Relaxed structures: P21/c LaTaO4(001) on Pmc21 AlGaN2(100) [wurtzite (11-20)]

2 cells of LaTaO4(001) on 3 of AlGaN2(100), with [010] along [010]; the film is strained by +0.2% and −2.3% in the plane and +1.6% along its normal. The learned potential PET-MAD placed the film on the substrate, for up to three pairs of terminations. DFT then relaxed up to 6 Å on each side of the interface, with the rest of the substrate held and the rest of the film rigid, and the same atoms of each slab alone.

The interface (36 Al, 36 Ga, 20 La, 72 N, 80 O and 20 Ta atoms), relaxed in r2SCAN+rVV10:
264
Lattice="0 5.4351 0 -15.2632 0 0 0 0 50.4" pbc="T T F"
N -14.648 0.947 6.597
N -9.56 0.947 6.597
N -4.472 0.947 6.597
N -12.105 4.485 6.597
N -7.017 4.485 6.597
N -1.93 4.485 6.597
Ga -12.839 0.736 6.777
Ga -7.752 0.736 6.777
Ga -2.664 0.736 6.777
Ga -10.296 4.695 6.777
Ga -5.208 4.695 6.777
Ga -0.12 4.695 6.777
Al -15.259 1.836 8.105
N -12.06 1.845 8.13
Al -10.171 1.836 8.105
N -6.972 1.845 8.13
Al -5.084 1.836 8.105
N -1.884 1.845 8.13
N -14.607 3.588 8.131
Al -12.718 3.597 8.104
N -9.519 3.588 8.131
Al -7.631 3.597 8.104
N -4.431 3.588 8.131
Al -2.543 3.597 8.104
Ga -12.723 0.906 9.73
Ga -7.635 0.906 9.73
Ga -2.547 0.906 9.73
N -14.685 0.953 9.707
N -9.597 0.953 9.707
N -4.509 0.953 9.707
N -12.142 4.481 9.706
Ga -10.18 4.528 9.731
N -7.054 4.481 9.706
Ga -5.092 4.528 9.731
N -1.966 4.481 9.706
Ga -0.004 4.528 9.731
N -12.069 1.85 11.28
Al -10.177 1.818 11.282
N -6.981 1.85 11.28
Al -5.09 1.818 11.282
N -1.894 1.85 11.28
Al -0.002 1.818 11.282
N -14.614 3.585 11.28
Al -12.722 3.617 11.281
N -9.526 3.585 11.28
Al -7.634 3.617 11.281
N -4.438 3.585 11.28
Al -2.546 3.617 11.281
N -14.683 0.944 12.849
Ga -12.722 0.915 12.849
N -9.595 0.944 12.849
Ga -7.634 0.915 12.849
N -4.507 0.944 12.849
Ga -2.546 0.915 12.849
N -12.139 4.491 12.849
Ga -10.178 4.52 12.849
N -7.051 4.491 12.849
Ga -5.09 4.52 12.849
N -1.963 4.491 12.849
Ga -0.002 4.52 12.849
Al -10.176 1.816 14.42
Al -5.088 1.816 14.42
Al 0 1.816 14.42
N -12.064 1.854 14.42
N -6.976 1.854 14.42
N -1.889 1.854 14.42
N -14.608 3.581 14.42
Al -12.72 3.619 14.42
N -9.52 3.581 14.42
Al -7.632 3.619 14.42
N -4.433 3.581 14.42
Al -2.544 3.619 14.42
N -14.683 0.944 15.991
Ga -12.722 0.915 15.991
N -9.595 0.944 15.991
Ga -7.634 0.915 15.991
N -4.507 0.944 15.991
Ga -2.546 0.915 15.991
N -12.139 4.491 15.991
Ga -10.178 4.52 15.991
N -7.051 4.491 15.991
Ga -5.09 4.52 15.991
N -1.963 4.491 15.991
Ga -0.002 4.52 15.991
Al -10.176 1.816 17.562
Al -5.088 1.816 17.562
Al 0 1.816 17.562
N -12.064 1.854 17.562
N -6.976 1.854 17.562
N -1.889 1.854 17.562
N -14.608 3.581 17.562
Al -12.72 3.619 17.562
N -9.52 3.581 17.562
Al -7.632 3.619 17.562
N -4.433 3.581 17.562
Al -2.544 3.619 17.562
Ga -12.71 0.919 19.149
N -9.61 0.948 19.138
Ga -7.642 0.93 19.137
N -4.501 0.946 19.138
Ga -2.553 0.909 19.112
N -12.141 4.491 19.136
Ga -10.169 4.526 19.127
N -7.057 4.513 19.109
Ga -5.108 4.529 19.128
N -1.923 4.504 19.087
N -14.672 0.947 19.164
Ga -15.235 4.519 19.151
Al -2.535 3.592 20.569
Al -10.168 1.815 20.735
Al -5.116 1.84 20.713
N -1.881 1.825 20.679
N -6.994 1.887 20.66
Al -12.69 3.6 20.688
N -9.546 3.594 20.689
Al -7.642 3.647 20.685
N -4.414 3.604 20.69
Al -15.251 1.8 20.761
N -12.079 1.82 20.752
N -14.586 3.579 20.779
Ga -2.595 0.807 22.221
N -1.895 4.451 22.157
N -7.075 4.581 22.2
N -9.606 0.96 22.302
Ga -7.623 0.998 22.323
N -4.52 0.974 22.296
N -12.15 4.448 22.324
Ga -15.246 4.538 22.343
Ga -10.116 4.532 22.29
Ga -5.157 4.577 22.271
Ga -12.668 0.865 22.386
N -14.66 0.952 22.401
Al -2.704 3.239 23.238
Al -12.865 3.27 23.538
N -1.973 1.736 23.75
N -6.973 2.006 23.735
N -4.356 3.65 23.744
N -9.501 3.655 23.834
Al -7.641 3.675 23.767
Al -10.049 1.89 23.914
Al -5.194 1.956 23.867
Al -0.189 1.73 23.976
N -11.968 1.795 23.954
N -14.609 3.557 24.093
O -6.889 4.606 25.12
O -0.174 0.702 25.424
O -9.639 1.203 25.505
O -4.627 1.475 25.513
La -10.768 4.679 25.662
La -3.487 4.751 25.745
Ta -14.849 4.427 25.965
O -1.317 3.773 26.247
O -13.157 5.402 26.396
O -14.182 2.758 26.946
O -8.926 3.951 26.905
Ta -7.072 4.32 26.913
O -6.6 2.546 27.293
O -5.366 5.169 27.371
Ta -12.687 1.609 27.461
Ta -4.767 1.702 27.458
O -11.488 3.047 27.469
O -3.064 0.665 27.605
O -3.636 3.199 27.618
O -11.073 0.483 27.707
La -9.165 1.789 27.864
La -1.219 1.961 27.953
O -15.237 5.224 28.344
O -7.613 5.409 28.532
O -12.988 1.42 29.274
O -5.081 1.56 29.357
La -11.553 4.627 29.614
La -3.918 4.704 29.611
O -9.252 3.345 29.818
O -1.572 3.35 29.819
O -9.672 0.496 30.146
O -1.958 0.527 30.089
Ta -0.358 4.811 30.169
Ta -8.044 4.776 30.321
O -13.972 3.728 30.405
O -6.393 3.741 30.428
O -14.922 1.013 31.112
O -7.29 1.013 31.112
Ta -13.264 2.034 31.267
Ta -5.633 2.034 31.267
O -11.666 3.226 31.448
O -4.035 3.226 31.448
O -12.048 0.621 31.652
O -4.417 0.621 31.652
La -9.695 2.015 31.963
La -2.064 2.015 31.963
O -8.436 4.207 32.318
O -0.804 4.207 32.318
O -13.624 2.371 33.152
O -5.992 2.371 33.152
La -12.372 4.561 33.496
La -4.74 4.561 33.496
O -10.023 0.523 33.809
O -2.391 0.523 33.809
O -10.399 3.352 34.01
O -2.768 3.352 34.01
Ta -8.799 4.546 34.179
Ta -1.167 4.546 34.179
O -14.779 0.134 34.361
O -7.148 0.134 34.361
O -8.084 2.84 34.993
O -0.453 2.84 34.993
Ta -14.055 1.846 35.15
Ta -6.424 1.846 35.15
O -12.458 0.644 35.333
O -4.827 0.644 35.333
O -12.806 3.244 35.54
O -5.174 3.244 35.54
La -10.482 1.832 35.85
La -2.85 1.832 35.85
O -9.199 5.104 36.202
O -1.567 5.104 36.202
O -14.416 1.49 37.031
O -6.784 1.49 37.031
La -13.14 4.755 37.375
La -5.509 4.755 37.375
O -10.789 3.335 37.693
O -3.158 3.335 37.693
O -11.163 0.498 37.895
O -3.531 0.498 37.895
Ta -9.553 4.745 38.062
Ta -1.921 4.745 38.062
O -7.896 3.748 38.244
O -0.264 3.748 38.244
O -8.833 1.067 38.841
O -1.202 1.067 38.841
Ta -14.781 2.021 38.92
Ta -7.15 2.021 38.92
O -13.199 3.194 39.195
O -5.568 3.194 39.195
O -13.647 0.588 39.421
O -6.016 0.588 39.421
La -11.141 2.062 39.739
La -3.509 2.062 39.739
O -9.992 4.224 40.033
O -2.361 4.224 40.033
O -15.182 2.483 40.858
O -7.55 2.483 40.858
La -13.795 4.571 41.332
La -6.163 4.571 41.332
O -11.591 0.523 41.55
O -3.959 0.523 41.55
O -11.856 3.285 41.8
O -4.224 3.285 41.8
O -8.647 0.117 42.028
O -1.016 0.117 42.028
Ta -10.313 4.579 42.127
Ta -2.682 4.579 42.127
Ta -7.838 1.922 42.617
Ta -0.206 1.922 42.617
O -9.562 2.738 42.938
O -1.931 2.738 42.938
O -14.012 0.702 43.087
O -6.381 0.702 43.087
O -14.334 3.204 43.329
O -6.702 3.204 43.329
La -12 1.762 43.529
La -4.368 1.762 43.529
O -10.825 5.137 43.833
O -3.193 5.137 43.833

The strained slab of P21/c LaTaO4(001) alone (20 La, 80 O and 20 Ta atoms), relaxed in r2SCAN+rVV10:
120
Lattice="0 5.4351 0 -15.2632 0 0 0 0 32" pbc="T T F"
O -12.023 2.445 6.836
O -4.392 2.445 6.836
La -10.813 4.473 7.153
La -3.182 4.473 7.153
O -8.516 0.474 7.355
O -0.885 0.474 7.355
O -8.816 3.408 7.575
O -1.185 3.408 7.575
O -13.275 0.032 7.737
O -5.644 0.032 7.737
Ta -14.991 4.636 8.062
Ta -7.36 4.636 8.062
Ta -12.524 1.867 8.54
Ta -4.892 1.867 8.54
O -14.193 2.84 8.656
O -6.561 2.84 8.656
O -10.991 0.571 8.874
O -3.36 0.571 8.874
O -11.244 3.226 9.138
O -3.613 3.226 9.138
La -9.04 1.848 9.343
La -1.408 1.848 9.343
O -7.643 5.202 9.818
O -0.011 5.202 9.818
O -12.856 1.509 10.641
O -5.224 1.509 10.641
La -11.704 4.777 10.939
La -4.072 4.777 10.939
O -9.184 3.292 11.249
O -1.552 3.292 11.249
O -9.642 0.467 11.471
O -2.011 0.467 11.471
O -14.004 3.794 11.844
O -6.372 3.794 11.844
Ta -8.061 4.735 11.759
Ta -0.429 4.735 11.759
O -14.931 1.012 12.446
O -7.299 1.012 12.446
Ta -13.273 2.033 12.601
Ta -5.641 2.033 12.601
O -11.675 3.225 12.782
O -4.044 3.225 12.782
O -12.057 0.62 12.986
O -4.426 0.62 12.986
La -9.704 2.014 13.297
La -2.073 2.014 13.297
O -8.445 4.206 13.652
O -0.813 4.206 13.652
O -13.633 2.37 14.486
O -6.001 2.37 14.486
La -12.381 4.56 14.831
La -4.749 4.56 14.831
O -10.032 0.522 15.143
O -2.4 0.522 15.143
O -10.408 3.351 15.344
O -2.777 3.351 15.344
Ta -8.808 4.545 15.513
Ta -1.176 4.545 15.513
O -14.788 0.133 15.695
O -7.157 0.133 15.695
O -8.093 2.839 16.327
O -0.462 2.839 16.327
Ta -14.064 1.845 16.484
Ta -6.433 1.845 16.484
O -12.467 0.643 16.667
O -4.835 0.643 16.667
O -12.815 3.243 16.875
O -5.183 3.243 16.875
La -10.491 1.831 17.184
La -2.859 1.831 17.184
O -9.208 5.103 17.536
O -1.576 5.103 17.536
O -14.425 1.489 18.365
O -6.793 1.489 18.365
La -13.149 4.753 18.709
La -5.518 4.753 18.709
O -10.798 3.334 19.028
O -3.166 3.334 19.028
O -11.172 0.497 19.229
O -3.54 0.497 19.229
Ta -9.562 4.744 19.396
Ta -1.93 4.744 19.396
O -7.905 3.747 19.578
O -0.273 3.747 19.578
O -8.842 1.066 20.176
O -1.21 1.066 20.176
Ta -14.79 2.019 20.254
Ta -7.159 2.019 20.254
O -13.208 3.193 20.529
O -5.577 3.193 20.529
O -13.656 0.587 20.755
O -6.025 0.587 20.755
La -11.149 2.061 21.073
La -3.518 2.061 21.073
O -10.001 4.223 21.367
O -2.37 4.223 21.367
O -15.191 2.482 22.192
O -7.559 2.482 22.192
La -13.804 4.57 22.666
La -6.172 4.57 22.666
O -11.6 0.522 22.884
O -3.968 0.522 22.884
O -11.865 3.284 23.134
O -4.233 3.284 23.134
O -8.656 0.116 23.362
O -1.024 0.116 23.362
Ta -10.322 4.578 23.461
Ta -2.69 4.578 23.461
Ta -7.847 1.921 23.951
Ta -0.215 1.921 23.951
O -9.571 2.737 24.272
O -1.94 2.737 24.272
O -14.021 0.701 24.421
O -6.39 0.701 24.421
O -14.343 3.203 24.663
O -6.711 3.203 24.663
La -12.009 1.761 24.864
La -4.377 1.761 24.864
O -10.834 5.136 25.168
O -3.202 5.136 25.168

The interface (36 Al, 36 Ga, 20 La, 72 N, 80 O and 20 Ta atoms), relaxed in r2SCAN+rVV10:
264
Lattice="0 5.4351 0 -15.2632 0 0 0 0 50.4" pbc="T T F"
N -12.029 1.844 6.61
N -6.941 1.844 6.61
N -1.853 1.844 6.61
N -14.574 3.591 6.61
N -9.486 3.591 6.61
N -4.398 3.591 6.61
Al -10.269 1.993 6.822
Al -5.181 1.993 6.822
Al -0.094 1.993 6.822
Al -12.814 3.441 6.825
Al -7.726 3.441 6.825
Al -2.639 3.441 6.825
Ga -12.71 0.9 8.126
Ga -7.622 0.9 8.126
Ga -2.534 0.9 8.126
Ga -15.253 4.534 8.127
Ga -10.166 4.534 8.127
Ga -5.078 4.534 8.127
N -14.666 0.937 8.178
N -9.578 0.937 8.178
N -4.49 0.937 8.178
N -12.123 4.497 8.18
N -7.035 4.497 8.18
N -1.947 4.497 8.18
N -12.069 1.841 9.744
N -6.981 1.841 9.744
N -1.893 1.841 9.744
N -14.613 3.593 9.744
N -9.526 3.593 9.744
N -4.438 3.593 9.744
Al -15.261 1.819 9.768
Al -10.173 1.819 9.768
Al -5.085 1.819 9.768
Al -12.718 3.615 9.769
Al -7.63 3.615 9.769
Al -2.542 3.615 9.769
N -14.675 0.94 11.322
Ga -12.716 0.913 11.318
N -9.587 0.94 11.322
Ga -7.629 0.913 11.318
N -4.5 0.94 11.322
Ga -2.541 0.913 11.318
Ga -15.26 4.521 11.318
N -12.131 4.494 11.322
Ga -10.172 4.521 11.318
N -7.043 4.494 11.322
Ga -5.084 4.521 11.318
N -1.956 4.494 11.322
Al -10.176 1.816 12.887
Al -5.088 1.816 12.887
Al 0 1.816 12.887
N -12.064 1.854 12.887
N -6.976 1.854 12.887
N -1.889 1.854 12.887
N -14.608 3.581 12.887
Al -12.72 3.619 12.887
N -9.52 3.581 12.887
Al -7.632 3.619 12.887
N -4.433 3.581 12.887
Al -2.544 3.619 12.887
N -14.683 0.944 14.457
Ga -12.722 0.915 14.457
N -9.595 0.944 14.457
Ga -7.634 0.915 14.457
N -4.507 0.944 14.457
Ga -2.546 0.915 14.457
N -12.139 4.491 14.457
Ga -10.178 4.52 14.457
N -7.051 4.491 14.457
Ga -5.09 4.52 14.457
N -1.963 4.491 14.457
Ga -0.002 4.52 14.457
Al -10.176 1.816 16.028
Al -5.088 1.816 16.028
Al 0 1.816 16.028
N -12.064 1.854 16.028
N -6.976 1.854 16.028
N -1.889 1.854 16.028
N -14.608 3.581 16.028
Al -12.72 3.619 16.028
N -9.52 3.581 16.028
Al -7.632 3.619 16.028
N -4.433 3.581 16.028
Al -2.544 3.619 16.028
N -14.683 0.944 17.599
Ga -12.722 0.915 17.599
N -9.595 0.944 17.599
Ga -7.634 0.915 17.599
N -4.507 0.944 17.599
Ga -2.546 0.915 17.599
N -12.139 4.491 17.599
Ga -10.178 4.52 17.599
N -7.051 4.491 17.599
Ga -5.09 4.52 17.599
N -1.963 4.491 17.599
Ga -0.002 4.52 17.599
N -4.42 3.589 19.143
Al -15.262 1.819 19.181
N -12.071 1.828 19.172
Al -10.179 1.801 19.182
N -6.979 1.848 19.181
Al -5.09 1.831 19.152
N -1.893 1.857 19.178
N -14.614 3.593 19.188
Al -12.722 3.598 19.158
N -9.534 3.575 19.182
Al -7.65 3.613 19.166
Al -2.522 3.629 19.168
Ga -5.105 4.572 20.624
Ga -12.727 0.861 20.726
N -9.597 0.921 20.741
N -4.5 0.987 20.735
N -12.14 4.436 20.729
N -7.052 4.487 20.724
N -1.948 4.522 20.711
Ga -7.651 0.912 20.763
Ga -2.517 0.943 20.775
N -14.685 0.965 20.756
Ga -15.255 4.535 20.785
Ga -10.176 4.493 20.78
Al -5.116 1.955 22.244
N -4.397 3.67 22.228
N -12.04 1.747 22.316
Al -12.738 3.498 22.262
Al -7.634 3.604 22.335
Al -2.5 3.686 22.314
Al -15.243 1.844 22.381
Al -10.146 1.763 22.372
N -6.985 1.845 22.358
N -1.885 1.909 22.371
N -9.509 3.544 22.376
N -14.631 3.62 22.417
Ga -5.185 4.954 23.34
Ga -12.723 0.577 23.702
N -12.12 4.258 23.8
N -6.89 4.502 23.783
N -2.036 4.622 23.797
Ga -7.709 0.786 23.921
N -9.557 0.857 23.86
Ga -2.651 0.941 23.882
N -14.542 0.974 23.854
N -4.554 1.166 23.852
Ga -10.248 4.547 23.89
Ga -0.181 4.747 23.937
O -11.856 0.897 25.541
La -13.112 2.919 25.633
La -5.25 2.939 25.645
O -7.334 1.595 25.726
O -2.638 1.627 25.755
O -10.112 3.799 25.794
O -0.014 4.124 25.85
O -7.314 4.013 26.372
O -14.997 1.742 26.494
Ta -8.726 2.813 26.542
O -2.719 4.211 26.566
Ta -1.292 2.787 26.671
Ta -11.306 0.385 27.292
O -9.476 1.112 27.277
Ta -3.365 0.323 27.447
O -12.582 4.377 27.453
O -5.002 4.503 27.511
O -4.822 1.64 27.555
O -12.486 1.677 27.867
La -14.76 0.13 28.047
La -7.016 0.182 27.959
O -1.757 1.271 27.999
O -8.699 3.437 28.423
O -0.916 3.61 28.455
O -3.373 5.333 29.333
O -10.938 5.376 29.295
La -4.546 3.142 29.578
La -12.096 3.195 29.639
O -14.627 1.674 29.896
O -6.932 1.74 29.858
O -6.558 4.338 30.024
O -14.157 4.285 30.112
Ta -8.158 3.136 30.313
Ta -0.516 3.111 30.338
O -9.81 2.184 30.554
O -2.213 2.204 30.55
O -8.879 4.841 31.099
O -1.248 4.841 31.099
Ta -10.537 0.427 31.254
Ta -2.905 0.427 31.254
O -12.135 1.619 31.435
O -4.503 1.619 31.435
O -11.753 4.449 31.639
O -4.121 4.449 31.639
La -14.106 0.408 31.95
La -6.474 0.408 31.95
O -7.734 2.6 32.305
O -0.102 2.6 32.305
O -10.177 0.764 33.14
O -2.546 0.764 33.14
La -11.43 2.954 33.484
La -3.798 2.954 33.484
O -13.778 4.351 33.797
O -6.147 4.351 33.797
O -13.402 1.745 33.997
O -5.77 1.745 33.997
Ta -15.002 2.94 34.166
Ta -7.371 2.94 34.166
O -9.022 3.962 34.348
O -1.39 3.962 34.348
O -8.085 1.233 34.98
O -0.454 1.233 34.98
Ta -9.746 0.24 35.137
Ta -2.114 0.24 35.137
O -11.343 4.473 35.32
O -3.711 4.473 35.32
O -10.995 1.637 35.527
O -3.364 1.637 35.527
La -13.319 0.226 35.837
La -5.688 0.226 35.837
O -14.602 3.497 36.189
O -6.971 3.497 36.189
O -9.385 5.318 37.018
O -1.754 5.318 37.018
La -10.661 3.148 37.362
La -3.029 3.148 37.362
O -13.012 1.728 37.681
O -5.38 1.728 37.681
O -12.638 4.327 37.882
O -5.006 4.327 37.882
Ta -14.248 3.138 38.049
Ta -6.617 3.138 38.049
O -8.274 2.141 38.231
O -0.642 2.141 38.231
O -14.968 4.895 38.829
O -7.336 4.895 38.829
Ta -9.02 0.414 38.907
Ta -1.388 0.414 38.907
O -10.602 1.587 39.182
O -2.97 1.587 39.182
O -10.154 4.416 39.408
O -2.522 4.416 39.408
La -12.661 0.455 39.726
La -5.029 0.455 39.726
O -13.809 2.617 40.02
O -6.177 2.617 40.02
O -8.62 0.876 40.845
O -0.988 0.876 40.845
La -10.006 2.964 41.319
La -2.375 2.964 41.319
O -12.21 4.352 41.537
O -4.579 4.352 41.537
O -11.945 1.678 41.787
O -4.313 1.678 41.787
O -15.154 3.945 42.015
O -7.522 3.945 42.015
Ta -13.488 2.973 42.114
Ta -5.856 2.973 42.114
Ta -8.331 0.315 42.604
Ta -0.7 0.315 42.604
O -14.239 1.131 42.925
O -6.607 1.131 42.925
O -9.789 4.53 43.074
O -2.157 4.53 43.074
O -9.467 1.597 43.316
O -1.835 1.597 43.316
La -11.801 0.155 43.517
La -4.17 0.155 43.517
O -12.976 3.53 43.821
O -5.344 3.53 43.821
